Relaxed structures: ScRh4In3

In ScRh4In3, a fraction x of the Rh atoms was replaced by Pt. Every composition used one cell of 16 atoms with 8 of these sites, and the atoms and the lattice relaxed.

ScRh4In3 (C2/m), relaxed in r2SCAN:
{"group": "C2/m", "cell": {"a": 7.853, "b": 4.533, "c": 7.822, "beta": 109.57}, "sites": [["In", "2d", 0, 0.5, 0.5], ["In", "4i", 0.2481, 0.5, 0.2442], ["Rh", "4i", 0.1238, 0.5, 0.8715], ["Rh", "4i", 0.1253, 0, 0.3759], ["Sc", "2a", 0, 0, 0]]}

ScRh4In3 (C2/m), relaxed in PBEsol:
{"group": "C2/m", "cell": {"a": 7.81, "b": 4.508, "c": 7.781, "beta": 109.57}, "sites": [["In", "2d", 0, 0.5, 0.5], ["In", "4i", 0.2479, 0.5, 0.2438], ["Rh", "4i", 0.1238, 0.5, 0.8713], ["Rh", "4i", 0.1253, 0, 0.376], ["Sc", "2a", 0, 0, 0]]}

ScRh4In3 (C2/m), relaxed in HSE06:
{"group": "C2/m", "cell": {"a": 7.841, "b": 4.525, "c": 7.803, "beta": 109.57}, "sites": [["In", "2d", 0, 0.5, 0.5], ["In", "4i", 0.2482, 0.5, 0.2449], ["Rh", "4i", 0.124, 0.5, 0.8721], ["Rh", "4i", 0.125, 0, 0.3752], ["Sc", "2a", 0, 0, 0]]}

Sc2PtRh7In6 (Pm), relaxed in PBEsol (doubtful: the cells may differ in a second way, such as a distortion that only some of them made, so their differences needn't come from the stated change):
{"group": "Pm", "cell": {"a": 8.065, "b": 4.384, "c": 8.098, "beta": 114.44}, "sites": [["In", "1a", 0.2423, 0, 0.7496], ["In", "1a", 0.5001, 0, 0.4974], ["In", "1a", 0.7557, 0, 0.2527], ["In", "1b", 0.2423, 0.5, 0.2511], ["In", "1b", 0.4964, 0.5, 0.0038], ["In", "1b", 0.7595, 0.5, 0.7461], ["Pt", "1a", 0.6262, 0, 0.8735], ["Rh", "1a", 0.1287, 0, 0.3786], ["Rh", "1a", 0.3709, 0, 0.1284], ["Rh", "1a", 0.8737, 0, 0.6197], ["Rh", "1b", 0.1286, 0.5, 0.8789], ["Rh", "1b", 0.3795, 0.5, 0.6309], ["Rh", "1b", 0.6242, 0.5, 0.3727], ["Rh", "1b", 0.8671, 0.5, 0.1173], ["Sc", "1a", 0.0035, 0, 0.0001], ["Sc", "1b", 0.0012, 0.5, 0.4991]]}

Sc2PtRh7In6 (Pm), relaxed in HSE06 (doubtful: the cells may differ in a second way, such as a distortion that only some of them made, so their differences needn't come from the stated change):
{"group": "Pm", "cell": {"a": 8.076, "b": 4.411, "c": 8.112, "beta": 114.12}, "sites": [["In", "1a", 0.2431, 0, 0.7505], ["In", "1a", 0.5004, 0, 0.4971], ["In", "1a", 0.7546, 0, 0.252], ["In", "1b", 0.2438, 0.5, 0.2522], ["In", "1b", 0.4959, 0.5, 0.0042], ["In", "1b", 0.7587, 0.5, 0.745], ["Pt", "1a", 0.6261, 0, 0.8731], ["Rh", "1a", 0.1278, 0, 0.3786], ["Rh", "1a", 0.3697, 0, 0.1286], ["Rh", "1a", 0.8749, 0, 0.6194], ["Rh", "1b", 0.1274, 0.5, 0.8792], ["Rh", "1b", 0.3787, 0.5, 0.6309], ["Rh", "1b", 0.6255, 0.5, 0.3728], ["Rh", "1b", 0.8681, 0.5, 0.117], ["Sc", "1a", 0.0038, 0, 0.0003], ["Sc", "1b", 0.0015, 0.5, 0.4991]]}

ScRh2Pt2In3 (Cm), relaxed in r2SCAN (doubtful: the cells may differ in a second way, such as a distortion that only some of them made, so their differences needn't come from the stated change):
{"group": "Cm", "cell": {"a": 8.467, "b": 4.323, "c": 8.445, "beta": 118.75}, "sites": [["In", "2a", 0.0009, 0.5, 0.5007], ["In", "2a", 0.2494, 0, 0.7544], ["In", "2a", 0.2505, 0.5, 0.2457], ["Pt", "2a", 0.1229, 0.5, 0.8748], ["Pt", "2a", 0.1276, 0, 0.3729], ["Rh", "2a", 0.3725, 0.5, 0.6265], ["Rh", "2a", 0.3773, 0, 0.1265], ["Sc", "2a", 0.499, 0.5, 0.9986]]}

ScRh2Pt2In3 (Cm), relaxed in PBEsol (doubtful: the cells may differ in a second way, such as a distortion that only some of them made, so their differences needn't come from the stated change):
{"group": "Cm", "cell": {"a": 8.447, "b": 4.285, "c": 8.424, "beta": 119.16}, "sites": [["In", "2a", 0.2498, 0.5, 0.2452], ["In", "2a", 0.2503, 0, 0.7546], ["In", "2a", 0.4992, 0, 0.4993], ["Pt", "2a", 0.373, 0.5, 0.627], ["Pt", "2a", 0.3769, 0, 0.1253], ["Rh", "2a", 0.1227, 0.5, 0.8733], ["Rh", "2a", 0.1272, 0, 0.3738], ["Sc", "2a", 0.001, 0, 0.0014]]}

ScRh2Pt2In3 (Cm), relaxed in HSE06 (doubtful: the cells may differ in a second way, such as a distortion that only some of them made, so their differences needn't come from the stated change):
{"group": "Cm", "cell": {"a": 8.452, "b": 4.319, "c": 8.428, "beta": 118.67}, "sites": [["In", "2a", 0.0007, 0.5, 0.5005], ["In", "2a", 0.2491, 0, 0.754], ["In", "2a", 0.2508, 0.5, 0.2461], ["Pt", "2a", 0.1228, 0.5, 0.8748], ["Pt", "2a", 0.1274, 0, 0.3728], ["Rh", "2a", 0.3727, 0.5, 0.6273], ["Rh", "2a", 0.3777, 0, 0.1261], ["Sc", "2a", 0.4988, 0.5, 0.9986]]}

Sc2Pt7RhIn6 (Pm), relaxed in PBEsol (doubtful: the cells may differ in a second way, such as a distortion that only some of them made, so their differences needn't come from the stated change):
{"group": "Pm", "cell": {"a": 7.941, "b": 4.604, "c": 7.973, "beta": 109.1}, "sites": [["In", "1a", 0.2365, 0, 0.7418], ["In", "1a", 0.4881, 0, 0.4929], ["In", "1a", 0.7527, 0, 0.2473], ["In", "1b", 0.2514, 0.5, 0.2532], ["In", "1b", 0.5125, 0.5, 0.9997], ["In", "1b", 0.7621, 0.5, 0.761], ["Pt", "1a", 0.1208, 0, 0.3762], ["Pt", "1a", 0.3758, 0, 0.1128], ["Pt", "1a", 0.617, 0, 0.8583], ["Pt", "1a", 0.8548, 0, 0.6188], ["Pt", "1b", 0.1441, 0.5, 0.8851], ["Pt", "1b", 0.6245, 0.5, 0.3835], ["Pt", "1b", 0.889, 0.5, 0.1388], ["Rh", "1b", 0.3678, 0.5, 0.6241], ["Sc", "1a", 0.0009, 0, 0.9979], ["Sc", "1b", 0.0019, 0.5, 0.5085]]}

Sc2Pt7RhIn6 (Pm), relaxed in HSE06 (doubtful: the cells may differ in a second way, such as a distortion that only some of them made, so their differences needn't come from the stated change):
{"group": "Pm", "cell": {"a": 7.991, "b": 4.626, "c": 8.03, "beta": 109.36}, "sites": [["In", "1a", 0.2371, 0, 0.7441], ["In", "1a", 0.4863, 0, 0.4938], ["In", "1a", 0.7541, 0, 0.2477], ["In", "1b", 0.2527, 0.5, 0.2535], ["In", "1b", 0.5139, 0.5, 0.9976], ["In", "1b", 0.761, 0.5, 0.7594], ["Pt", "1a", 0.1197, 0, 0.3787], ["Pt", "1a", 0.3825, 0, 0.113], ["Pt", "1a", 0.6205, 0, 0.8579], ["Pt", "1a", 0.8505, 0, 0.6181], ["Pt", "1b", 0.1461, 0.5, 0.888], ["Pt", "1b", 0.6217, 0.5, 0.3824], ["Pt", "1b", 0.8929, 0.5, 0.1374], ["Rh", "1b", 0.3572, 0.5, 0.6209], ["Sc", "1a", 0.0031, 0, 0.9988], ["Sc", "1b", 0.0007, 0.5, 0.5087]]}

ScPt4In3 (C2/m), relaxed in r2SCAN (doubtful: the cells may differ in a second way, such as a distortion that only some of them made, so their differences needn't come from the stated change):
{"group": "C2/m", "cell": {"a": 8.68, "b": 4.303, "c": 8.413, "beta": 112.68}, "sites": [["In", "2d", 0, 0.5, 0.5], ["In", "4i", 0.2216, 0.5, 0.2617], ["Pt", "4i", 0.0591, 0, 0.3393], ["Pt", "4i", 0.1498, 0.5, 0.8927], ["Sc", "2a", 0, 0, 0]]}

ScPt4In3 (C2/m), relaxed in PBEsol (doubtful: the cells may differ in a second way, such as a distortion that only some of them made, so their differences needn't come from the stated change):
{"group": "C2/m", "cell": {"a": 8.497, "b": 4.338, "c": 8.339, "beta": 113.83}, "sites": [["In", "2d", 0, 0.5, 0.5], ["In", "4i", 0.2282, 0.5, 0.2579], ["Pt", "4i", 0.0762, 0, 0.3492], ["Pt", "4i", 0.1434, 0.5, 0.8899], ["Sc", "2a", 0, 0, 0]]}

ScPt4In3 (C2/m), relaxed in HSE06 (doubtful: the cells may differ in a second way, such as a distortion that only some of them made, so their differences needn't come from the stated change):
{"group": "C2/m", "cell": {"a": 8.548, "b": 4.354, "c": 8.364, "beta": 112.84}, "sites": [["In", "2d", 0, 0.5, 0.5], ["In", "4i", 0.2264, 0.5, 0.259], ["Pt", "4i", 0.0701, 0, 0.3458], ["Pt", "4i", 0.1459, 0.5, 0.89], ["Sc", "2a", 0, 0, 0]]}
